Relaxed point defects in Zr2AlC (P63/mmc)

Each is one defect in a periodic cell, named by the atoms that it adds and removes. Nearby atoms may have rearranged, and its site needn't be the most stable one. Unless it was free, the lattice is the bulk crystal's, which may come from another functional.

Te in place of one C atom (Al18C17TeZr36), relaxed in r2SCAN:
72
Lattice="-9.9555 0 0 4.9778 -8.6218 0 0 0 14.5832" pbc="T T T"
C -3.311 -5.735 0
C 3.311 -5.735 0
C -4.978 -2.874 0.037
C -1.666 -2.886 0
C 1.666 -2.886 0
C -6.623 0 0
C -3.333 0 0
Te 0 0 0
Zr 0 -7.654 1.259
Zr -4.978 -4.779 1.274
Zr -1.651 -4.795 1.259
Zr 1.651 -4.795 1.259
Zr -6.628 -1.921 1.274
Zr -3.328 -1.921 1.274
Zr -3.094 -7.534 1.44
Zr 3.094 -7.534 1.44
Zr 0 -2.175 1.44
Al -6.659 -3.845 3.642
Al -3.296 -3.845 3.642
Al -4.978 -0.932 3.642
Al -4.978 -6.672 3.67
Al -1.524 -6.628 3.705
Al 1.524 -6.628 3.705
Al 0 -3.988 3.705
Al -8.267 -0.975 3.67
Al -1.689 -0.975 3.67
Zr -3.317 -7.663 6.01
Zr 0 -7.664 6.047
Zr 3.317 -7.663 6.01
Zr -4.978 -4.794 6.024
Zr -1.659 -4.79 6.047
Zr 1.659 -4.79 6.047
Zr -6.641 -1.914 6.024
Zr -3.315 -1.914 6.024
Zr 0 -1.917 6.01
C -3.323 -5.756 7.292
C 3.323 -5.756 7.292
C 0 -5.748 7.314
C -4.978 -2.874 7.269
C -1.655 -2.866 7.292
C 1.655 -2.866 7.292
C -6.646 0 7.292
C -3.309 0 7.292
C 0 0 7.292
Zr -6.637 -3.832 8.536
Zr -3.319 -3.832 8.536
Zr -4.978 -0.958 8.536
Zr -4.978 -6.704 8.573
Zr -1.663 -6.708 8.559
Zr 1.663 -6.708 8.559
Zr 0 -3.828 8.559
Zr -8.295 -0.959 8.573
Zr -1.661 -0.959 8.573
Al 0 -7.69 10.941
Al -3.289 -7.647 10.913
Al 3.289 -7.647 10.913
Al -1.682 -4.777 10.941
Al 1.682 -4.777 10.941
Al -4.978 -4.634 10.878
Al -6.502 -1.994 10.878
Al -3.453 -1.994 10.878
Al 0 -1.95 10.913
Zr -4.978 -6.446 13.144
Zr -8.072 -1.088 13.144
Zr -1.884 -1.088 13.144
Zr -1.65 -6.7 13.309
Zr 1.65 -6.7 13.309
Zr -6.629 -3.827 13.324
Zr -3.327 -3.827 13.324
Zr 0 -3.843 13.309
Zr -4.978 -0.968 13.324
C 0 -5.748 14.546
